Relaxed structures: Pnma Ni2Si(100) on P42/mnm TaO2(110)

3 cells of Ni2Si(100) on 4 of TaO2(110), with [001] along [1-10]; the film is strained by +2.9% and +0.0% in the plane and −1.2% along its normal. The learned potential PET-MAD placed the film on the substrate, for up to three pairs of terminations. DFT then relaxed up to 6 Å on each side of the interface, with the rest of the substrate held and the rest of the film rigid, and the same atoms of each slab alone.

The strained slab of Pnma Ni2Si(100) alone (60 Ni and 30 Si atoms), relaxed in r2SCAN+rVV10:
90
Lattice="0 6.9976 0 -11.4136 0 0 0 0 24" pbc="T T F"
Ni -8.537 1.32 6.447
Ni -4.733 1.32 6.447
Ni -0.928 1.32 6.447
Ni -10.44 4.676 6.751
Ni -6.635 4.676 6.751
Ni -2.831 4.676 6.751
Si -10.44 2.409 7.155
Si -6.635 2.408 7.155
Si -2.83 2.408 7.155
Si -8.537 5.899 7.279
Si -4.733 5.899 7.278
Si -0.928 5.899 7.279
Ni -10.44 0.11 7.508
Ni -6.635 0.11 7.508
Ni -2.831 0.11 7.508
Ni -8.537 3.562 7.875
Ni -4.733 3.562 7.875
Ni -0.928 3.562 7.875
Ni -8.537 1.091 8.752
Ni -4.733 1.091 8.752
Ni -0.928 1.091 8.752
Ni -10.438 5.192 9.1
Ni -6.634 5.192 9.1
Ni -2.829 5.192 9.1
Ni -10.44 2.679 9.543
Ni -6.635 2.679 9.543
Ni -2.831 2.679 9.543
Si -10.439 0.389 9.878
Si -6.635 0.389 9.878
Si -2.83 0.389 9.878
Si -8.537 3.938 10.118
Si -4.733 3.938 10.118
Si -0.928 3.938 10.119
Ni -8.537 6.199 10.531
Ni -4.732 6.199 10.53
Ni -0.928 6.199 10.53
Ni -8.538 1.748 11.078
Ni -4.733 1.748 11.078
Ni -0.929 1.748 11.078
Ni -10.44 4.484 11.469
Ni -6.635 4.484 11.469
Ni -2.831 4.484 11.469
Ni -10.44 0.012 12.151
Ni -6.635 0.012 12.151
Ni -2.831 0.012 12.151
Si -10.44 2.304 12.307
Si -6.636 2.304 12.307
Si -2.831 2.304 12.307
Si -8.538 5.803 12.736
Si -4.733 5.803 12.736
Si -0.929 5.803 12.736
Ni -8.538 3.51 12.908
Ni -4.733 3.51 12.908
Ni -0.929 3.51 12.908
Ni -8.538 1.079 13.501
Ni -4.734 1.079 13.501
Ni -0.929 1.079 13.501
Ni -10.441 5.067 13.892
Ni -6.636 5.067 13.892
Ni -2.832 5.067 13.892
Ni -10.441 2.668 14.607
Ni -6.636 2.668 14.607
Ni -2.831 2.668 14.607
Si -10.438 0.364 14.656
Si -6.634 0.364 14.656
Si -2.829 0.364 14.656
Ni -8.537 6.157 15.147
Ni -4.733 6.157 15.147
Ni -0.928 6.157 15.147
Si -8.537 3.844 15.208
Si -4.732 3.844 15.208
Si -0.928 3.844 15.208
Ni -8.538 1.528 15.989
Ni -4.734 1.528 15.989
Ni -0.929 1.528 15.989
Ni -10.441 4.693 16.373
Ni -6.637 4.693 16.373
Ni -2.832 4.693 16.373
Ni -10.441 0.068 16.911
Ni -6.637 0.068 16.911
Ni -2.832 0.068 16.911
Si -10.441 2.386 17.037
Si -6.637 2.386 17.037
Si -2.832 2.386 17.037
Si -8.539 5.819 17.389
Si -4.734 5.819 17.389
Si -0.93 5.819 17.389
Ni -8.538 3.535 17.498
Ni -4.734 3.535 17.498
Ni -0.929 3.535 17.498

The interface (60 Ni, 64 O, 30 Si and 32 Ta atoms), relaxed in r2SCAN+rVV10:
186
Lattice="0 6.9976 0 -11.4136 0 0 0 0 40.32" pbc="T T F"
O -11.408 0.004 7.384
O -8.555 0.004 7.384
O -5.702 0.004 7.384
O -2.848 0.004 7.384
O -9.981 2.078 8.517
O -7.127 2.078 8.517
O -4.274 2.078 8.517
O -1.42 2.078 8.517
O -9.981 4.9 8.498
O -7.128 4.9 8.498
O -4.274 4.9 8.498
O -1.421 4.9 8.498
Ta -9.981 6.985 8.637
Ta -7.128 6.985 8.637
Ta -4.274 6.985 8.637
Ta -1.421 6.985 8.637
Ta -11.402 3.491 8.956
Ta -8.549 3.491 8.956
Ta -5.696 3.491 8.956
Ta -2.842 3.491 8.956
O -11.411 6.989 10.126
O -8.557 6.989 10.126
O -5.704 6.989 10.126
O -2.851 6.989 10.126
O -8.561 3.501 10.803
O -5.708 3.501 10.803
O -2.854 3.501 10.803
O -0.001 3.501 10.803
O -9.991 1.504 12.205
O -7.137 1.504 12.205
O -4.284 1.504 12.205
O -1.43 1.504 12.205
O -9.987 5.492 12.209
O -7.134 5.492 12.209
O -4.28 5.492 12.209
O -1.427 5.492 12.209
Ta -9.985 3.498 12.346
Ta -7.132 3.498 12.346
Ta -4.278 3.498 12.346
Ta -1.425 3.498 12.346
Ta -8.56 6.996 12.265
Ta -5.707 6.996 12.265
Ta -2.853 6.996 12.265
Ta 0 6.996 12.265
O -8.56 3.499 13.794
O -5.707 3.499 13.794
O -2.853 3.499 13.794
O 0 3.499 13.794
O -8.56 0 14.291
O -5.707 0 14.291
O -2.853 0 14.291
O 0 0 14.291
O -7.11 1.945 15.704
O -1.451 1.945 15.703
O -4.28 2.019 15.713
O -4.28 4.982 15.69
O -7.103 5.05 15.678
O -1.457 5.051 15.677
O -9.987 2.038 15.795
Ta -8.477 3.502 15.783
Ta -5.798 3.496 15.752
Ta -2.761 3.496 15.752
Ta -0.083 3.502 15.783
O -9.987 4.965 15.757
Ta -4.28 6.989 15.752
Ta -9.988 6.994 15.854
Ta -7.322 6.991 15.871
Ta -1.238 6.991 15.871
O -5.701 0 17.099
O -2.86 0 17.1
O -11.411 6.974 17.394
O -8.563 6.974 17.394
O -5.604 3.553 17.687
O -2.957 3.553 17.687
O -11.373 3.552 17.759
O -8.601 3.553 17.759
O -7.123 1.519 19.12
O -1.437 1.519 19.119
O -4.281 1.612 19.067
Ta -7.003 3.529 19.112
Ta -1.558 3.529 19.112
O -7.122 5.517 19.072
O -4.28 5.539 19.101
O -1.439 5.516 19.072
O -9.987 1.357 19.227
Ta -9.987 3.249 19.231
Ta -4.28 3.546 19.248
Ta -5.602 0.055 19.425
Ta -2.958 0.055 19.425
O -9.987 5.719 19.62
Ta -8.367 6.971 19.603
Ta -0.194 6.971 19.602
O -8.533 3.518 20.349
O -0.028 3.518 20.349
O -5.824 3.608 20.705
O -2.737 3.608 20.706
Ni -9.988 6.325 21.55
Ni -6.329 6.521 21.691
Ni -2.233 6.521 21.691
Si -4.281 0.547 21.861
Ni -9.988 1.868 22.315
Si -6.079 4.256 22.331
Si -2.482 4.256 22.331
Si -8.106 0.663 22.432
Si -0.456 0.663 22.431
Ni -6.077 1.873 22.433
Ni -2.485 1.873 22.433
Si -9.988 4.158 22.618
Ni -4.28 5.565 22.93
Ni -8.073 5.383 23.012
Ni -0.488 5.383 23.013
Ni -8.055 2.944 23.513
Ni -0.507 2.944 23.513
Ni -4.281 3.152 23.576
Ni -9.988 0.011 23.964
Ni -6.2 0.058 24.075
Ni -2.361 0.058 24.074
Ni -6.177 4.605 24.643
Ni -2.384 4.605 24.643
Si -9.988 2.274 24.708
Si -6.152 2.296 24.737
Si -2.41 2.296 24.737
Ni -9.988 4.613 24.783
Si -8.059 5.864 25.214
Si -4.281 5.878 25.163
Si -0.502 5.864 25.215
Ni -8.095 1.134 25.417
Ni -0.466 1.134 25.417
Ni -4.281 1.151 25.442
Ni -8.063 3.594 25.987
Ni -4.281 3.631 26.008
Ni -0.498 3.594 25.987
Ni -9.987 6.511 26.423
Ni -6.169 6.486 26.449
Ni -2.392 6.486 26.449
Ni -9.988 1.97 27.075
Ni -6.183 1.97 27.075
Ni -2.378 1.97 27.075
Si -9.988 4.262 27.231
Si -6.183 4.262 27.231
Si -2.379 4.262 27.231
Si -8.085 0.763 27.659
Si -4.281 0.763 27.659
Si -0.476 0.763 27.659
Ni -8.085 5.468 27.815
Ni -4.281 5.468 27.815
Ni -0.476 5.468 27.815
Ni -8.086 3.032 28.397
Ni -4.281 3.032 28.397
Ni -0.477 3.032 28.397
Ni -9.99 0.043 28.841
Ni -6.185 0.043 28.841
Ni -2.381 0.043 28.841
Si -9.986 2.331 29.541
Si -6.182 2.331 29.541
Si -2.377 2.331 29.541
Ni -9.986 4.624 29.502
Ni -6.181 4.624 29.502
Ni -2.377 4.624 29.502
Ni -8.085 1.11 30.127
Ni -4.281 1.11 30.127
Ni -0.476 1.11 30.127
Si -8.082 5.814 30.115
Si -4.278 5.814 30.115
Si -0.473 5.814 30.115
Ni -8.082 3.54 30.772
Ni -4.277 3.54 30.772
Ni -0.473 3.54 30.772
Ni -9.986 6.522 31.325
Ni -6.181 6.522 31.325
Ni -2.377 6.522 31.325
Ni -9.987 1.931 31.77
Ni -6.182 1.931 31.77
Ni -2.378 1.931 31.77
Si -9.986 4.164 32.32
Si -6.181 4.164 32.32
Si -2.377 4.164 32.32
Si -8.083 0.695 32.394
Si -4.279 0.695 32.394
Si -0.474 0.695 32.394
Ni -8.083 5.404 32.436
Ni -4.279 5.404 32.436
Ni -0.474 5.404 32.436
Ni -8.085 2.915 33.032
Ni -4.28 2.915 33.032
Ni -0.476 2.915 33.032

The strained slab of Pnma Ni2Si(100) alone (60 Ni and 30 Si atoms), relaxed in r2SCAN+rVV10:
90
Lattice="0 6.9976 0 -11.4136 0 0 0 0 25.6" pbc="T T F"
Ni -9.987 6.446 7.152
Ni -6.183 6.446 7.152
Ni -2.378 6.446 7.152
Si -8.085 0.69 7.789
Si -4.28 0.69 7.789
Si -0.476 0.69 7.789
Ni -9.987 1.947 7.767
Ni -6.183 1.947 7.767
Ni -2.378 1.947 7.767
Si -9.987 4.247 7.762
Si -6.183 4.247 7.762
Si -2.378 4.247 7.762
Ni -8.085 5.455 8.403
Ni -4.28 5.455 8.403
Ni -0.476 5.455 8.403
Ni -8.085 3.034 8.872
Ni -4.28 3.034 8.872
Ni -0.476 3.034 8.872
Ni -9.986 0.11 9.431
Ni -6.182 0.11 9.431
Ni -2.377 0.11 9.431
Ni -9.987 4.636 10.032
Ni -6.183 4.636 10.032
Ni -2.378 4.636 10.032
Si -9.987 2.338 10.109
Si -6.182 2.338 10.109
Si -2.378 2.338 10.109
Si -8.085 5.897 10.599
Si -4.28 5.897 10.599
Si -0.476 5.897 10.599
Ni -8.085 1.176 10.78
Ni -4.28 1.176 10.78
Ni -0.475 1.176 10.78
Ni -8.085 3.635 11.347
Ni -4.28 3.635 11.347
Ni -0.476 3.635 11.347
Ni -9.987 6.508 11.811
Ni -6.182 6.508 11.811
Ni -2.378 6.508 11.811
Ni -9.987 1.994 12.437
Ni -6.183 1.994 12.437
Ni -2.378 1.994 12.437
Si -9.987 4.286 12.593
Si -6.183 4.286 12.593
Si -2.378 4.286 12.593
Si -8.085 0.787 13.022
Si -4.28 0.787 13.022
Si -0.476 0.787 13.022
Ni -8.085 5.492 13.178
Ni -4.28 5.492 13.178
Ni -0.476 5.492 13.178
Ni -8.085 3.056 13.759
Ni -4.281 3.056 13.759
Ni -0.477 3.056 13.759
Ni -9.989 0.068 14.203
Ni -6.185 0.068 14.203
Ni -2.38 0.068 14.203
Si -9.986 2.355 14.903
Si -6.181 2.355 14.903
Si -2.377 2.355 14.903
Ni -9.985 4.648 14.864
Ni -6.181 4.648 14.864
Ni -2.376 4.648 14.864
Ni -8.085 1.134 15.489
Ni -4.28 1.134 15.489
Ni -0.476 1.134 15.489
Si -8.082 5.838 15.477
Si -4.277 5.838 15.477
Si -0.473 5.838 15.477
Ni -8.082 3.564 16.134
Ni -4.277 3.564 16.134
Ni -0.472 3.564 16.134
Ni -9.986 6.546 16.687
Ni -6.181 6.546 16.687
Ni -2.377 6.546 16.687
Ni -9.986 1.955 17.132
Ni -6.182 1.955 17.132
Ni -2.377 1.955 17.132
Si -9.985 4.188 17.683
Si -6.181 4.188 17.683
Si -2.376 4.188 17.683
Si -8.083 0.719 17.756
Si -4.278 0.719 17.756
Si -0.474 0.719 17.756
Ni -8.083 5.428 17.798
Ni -4.278 5.428 17.798
Ni -0.474 5.428 17.798
Ni -8.084 2.939 18.395
Ni -4.28 2.939 18.395
Ni -0.475 2.939 18.395

The interface (60 Ni, 64 O, 30 Si and 32 Ta atoms), relaxed in r2SCAN+rVV10:
186
Lattice="0 6.9976 0 -11.4136 0 0 0 0 40.32" pbc="T T F"
O -11.408 0.004 7.379
O -8.555 0.004 7.379
O -5.702 0.004 7.379
O -2.848 0.004 7.379
O -9.981 2.078 8.512
O -7.127 2.078 8.512
O -4.274 2.078 8.512
O -1.42 2.078 8.512
O -9.981 4.9 8.493
O -7.128 4.9 8.493
O -4.274 4.9 8.493
O -1.421 4.9 8.493
Ta -9.981 6.985 8.633
Ta -7.128 6.985 8.633
Ta -4.274 6.985 8.633
Ta -1.421 6.985 8.633
Ta -11.402 3.491 8.951
Ta -8.549 3.491 8.951
Ta -5.696 3.491 8.951
Ta -2.842 3.491 8.951
O -11.411 6.989 10.122
O -8.557 6.989 10.122
O -5.704 6.989 10.122
O -2.851 6.989 10.122
O -8.561 3.501 10.798
O -5.708 3.501 10.798
O -2.854 3.501 10.798
O -0.001 3.501 10.798
O -9.991 1.504 12.2
O -7.137 1.504 12.2
O -4.284 1.504 12.2
O -1.43 1.504 12.2
O -9.987 5.492 12.205
O -7.134 5.492 12.205
O -4.28 5.492 12.205
O -1.427 5.492 12.205
Ta -9.985 3.498 12.342
Ta -7.132 3.498 12.342
Ta -4.278 3.498 12.342
Ta -1.425 3.498 12.342
Ta -8.56 6.996 12.261
Ta -5.707 6.996 12.261
Ta -2.853 6.996 12.261
Ta 0 6.996 12.261
O -8.56 3.499 13.79
O -5.707 3.499 13.79
O -2.853 3.499 13.79
O 0 3.499 13.79
O -8.56 0 14.286
O -5.707 0 14.286
O -2.853 0 14.286
O 0 0 14.286
O -4.24 1.954 15.648
O -4.242 5.043 15.65
O -10.026 1.934 15.695
O -1.454 2.015 15.702
O -7.117 4.975 15.747
O -1.445 4.975 15.704
O -10.035 5.061 15.68
Ta -7.147 0.001 15.835
Ta -4.441 0.003 15.843
O -7.134 2.029 15.765
Ta -11.314 3.494 15.776
Ta -8.672 3.498 15.792
Ta -5.631 3.505 15.761
Ta -2.926 3.496 15.839
Ta -1.412 6.995 15.763
Ta -9.806 6.992 15.856
O -2.858 6.991 17.041
O -0.01 0.002 17.097
O -8.538 6.96 17.361
O -5.695 6.995 17.353
O -5.643 3.473 17.696
O -0.248 3.482 17.677
O -8.445 3.577 17.716
O -2.846 3.529 17.826
O -10.003 1.542 18.933
Ta -10.029 3.572 19.035
O -7.153 1.552 19.129
O -10.053 5.56 19.053
O -4.245 1.51 19.181
Ta -7.044 3.577 19.182
O -7.149 5.564 19.2
O -1.405 1.448 19.294
Ta -4.394 3.544 19.277
Ta -1.377 3.574 19.261
O -4.186 5.519 19.262
O -1.396 5.598 19.376
Ta -5.704 0.044 19.529
Ta -11.286 0.087 19.454
Ta -8.533 0.086 19.591
Ta -2.933 0.056 19.671
O -8.626 3.554 20.426
O -11.25 3.312 20.637
O -2.858 3.335 20.666
O -5.837 3.306 20.81
Ni -6.742 0.242 21.833
Ni -10.536 0.257 21.767
Ni -2.94 0.281 21.996
Si -6.579 2.433 22.119
Si -10.684 2.484 22.062
Si -2.9 2.546 22.179
Si -8.635 6.057 22.209
Ni -8.629 3.708 22.44
Si -4.852 6.148 22.351
Si -1.013 6.167 22.388
Ni -4.812 3.88 22.833
Ni -1.032 3.907 22.878
Ni -8.649 1.313 23.133
Ni -4.811 1.371 23.209
Ni -1.02 1.396 23.173
Ni -10.464 5.4 23.53
Ni -6.791 5.385 23.558
Ni -2.943 5.41 23.604
Ni -10.523 2.934 24.262
Ni -6.729 2.931 24.282
Si -10.52 0.619 24.359
Si -6.746 0.613 24.355
Ni -2.922 2.966 24.381
Si -2.917 0.645 24.457
Si -8.627 4.157 24.68
Si -4.843 4.144 24.991
Si -0.998 4.128 25.032
Ni -8.633 6.442 24.993
Ni -4.837 6.443 24.979
Ni -1.008 6.434 24.959
Ni -8.629 1.931 25.628
Ni -4.83 1.89 25.668
Ni -1.008 1.873 25.655
Ni -10.463 4.81 26.014
Ni -6.786 4.806 26.026
Ni -2.925 4.854 26.059
Ni -10.53 0.283 26.643
Ni -6.729 0.284 26.64
Ni -2.92 0.289 26.7
Si -10.521 2.576 26.842
Si -6.735 2.575 26.845
Si -2.92 2.581 26.847
Si -8.628 6.089 27.279
Si -4.824 6.089 27.279
Si -1.019 6.089 27.279
Ni -8.628 3.797 27.435
Ni -4.823 3.797 27.435
Ni -1.019 3.797 27.435
Ni -8.628 1.334 28.074
Ni -4.824 1.334 28.074
Ni -1.019 1.334 28.074
Ni -10.533 5.417 28.441
Ni -6.728 5.417 28.441
Ni -2.924 5.417 28.441
Ni -10.528 2.94 29.082
Ni -6.723 2.94 29.082
Ni -2.919 2.94 29.082
Si -10.529 0.649 29.297
Si -6.724 0.649 29.297
Si -2.92 0.649 29.297
Si -8.626 4.141 29.689
Si -4.821 4.141 29.689
Si -1.016 4.141 29.689
Ni -8.627 6.443 29.91
Ni -4.822 6.443 29.91
Ni -1.018 6.443 29.91
Ni -8.623 1.918 30.466
Ni -4.818 1.918 30.466
Ni -1.014 1.918 30.466
Ni -10.528 4.892 30.782
Ni -6.723 4.892 30.782
Ni -2.919 4.892 30.782
Ni -10.528 0.332 31.574
Ni -6.723 0.332 31.574
Ni -2.919 0.332 31.574
Ni -8.626 3.86 32.045
Ni -4.822 3.86 32.045
Ni -1.017 3.86 32.045
Si -10.529 2.636 32.133
Si -6.724 2.636 32.133
Si -2.92 2.636 32.133
Si -8.626 6.165 32.272
Si -4.821 6.165 32.272
Si -1.017 6.165 32.272
Ni -8.626 1.423 32.784
Ni -4.821 1.423 32.784
Ni -1.017 1.423 32.784
Ni -10.527 5.143 33.067
Ni -6.723 5.143 33.067
Ni -2.918 5.143 33.067

The strained slab of Pnma Ni2Si(100) alone (60 Ni and 30 Si atoms), relaxed in r2SCAN+rVV10:
90
Lattice="0 6.9976 0 -11.4136 0 0 0 0 24" pbc="T T F"
Ni -10.489 0.365 6.526
Ni -6.684 0.364 6.526
Ni -2.88 0.365 6.526
Si -10.489 2.67 6.579
Si -6.684 2.669 6.579
Si -2.88 2.671 6.579
Si -8.586 6.173 6.927
Si -4.782 6.172 6.927
Si -0.977 6.172 6.927
Ni -8.586 3.865 7.039
Ni -4.782 3.865 7.039
Ni -0.977 3.865 7.039
Ni -8.586 1.495 7.574
Ni -4.782 1.495 7.574
Ni -0.977 1.496 7.574
Ni -10.489 5.337 7.961
Ni -6.684 5.338 7.961
Ni -2.88 5.337 7.96
Si -10.489 0.632 8.822
Si -6.684 0.633 8.822
Si -2.879 0.632 8.822
Ni -10.488 2.937 8.816
Ni -6.683 2.937 8.816
Ni -2.879 2.937 8.816
Si -8.585 4.159 9.296
Si -4.781 4.158 9.296
Si -0.977 4.158 9.296
Ni -8.586 6.461 9.404
Ni -4.782 6.461 9.404
Ni -0.977 6.461 9.404
Ni -8.585 1.89 10.081
Ni -4.781 1.89 10.081
Ni -0.976 1.89 10.081
Ni -10.488 4.834 10.459
Ni -6.683 4.834 10.459
Ni -2.879 4.834 10.459
Ni -10.488 0.297 11.096
Ni -6.684 0.298 11.096
Ni -2.879 0.297 11.096
Si -10.488 2.592 11.284
Si -6.683 2.592 11.284
Si -2.879 2.592 11.284
Si -8.586 6.101 11.708
Si -4.781 6.101 11.708
Si -0.977 6.101 11.708
Ni -8.586 3.809 11.864
Ni -4.781 3.809 11.864
Ni -0.977 3.809 11.864
Ni -8.586 1.346 12.503
Ni -4.781 1.346 12.503
Ni -0.977 1.346 12.503
Ni -10.49 5.428 12.869
Ni -6.686 5.428 12.869
Ni -2.881 5.428 12.869
Ni -10.486 2.952 13.511
Ni -6.681 2.952 13.511
Ni -2.876 2.952 13.511
Si -10.486 0.66 13.726
Si -6.682 0.66 13.726
Si -2.877 0.66 13.726
Si -8.583 4.152 14.118
Si -4.779 4.152 14.118
Si -0.974 4.152 14.118
Ni -8.585 6.455 14.338
Ni -4.78 6.455 14.338
Ni -0.975 6.455 14.338
Ni -8.58 1.929 14.894
Ni -4.776 1.929 14.894
Ni -0.971 1.929 14.894
Ni -10.486 4.904 15.21
Ni -6.681 4.904 15.21
Ni -2.877 4.904 15.21
Ni -10.485 0.344 16.003
Ni -6.681 0.344 16.003
Ni -2.876 0.344 16.003
Ni -8.584 3.872 16.474
Ni -4.779 3.872 16.474
Ni -0.975 3.872 16.474
Si -10.486 2.647 16.562
Si -6.682 2.647 16.562
Si -2.877 2.647 16.562
Si -8.583 6.177 16.701
Si -4.779 6.177 16.701
Si -0.974 6.177 16.701
Ni -8.584 1.435 17.213
Ni -4.779 1.435 17.213
Ni -0.974 1.435 17.213
Ni -10.485 5.155 17.496
Ni -6.68 5.155 17.496
Ni -2.876 5.155 17.496
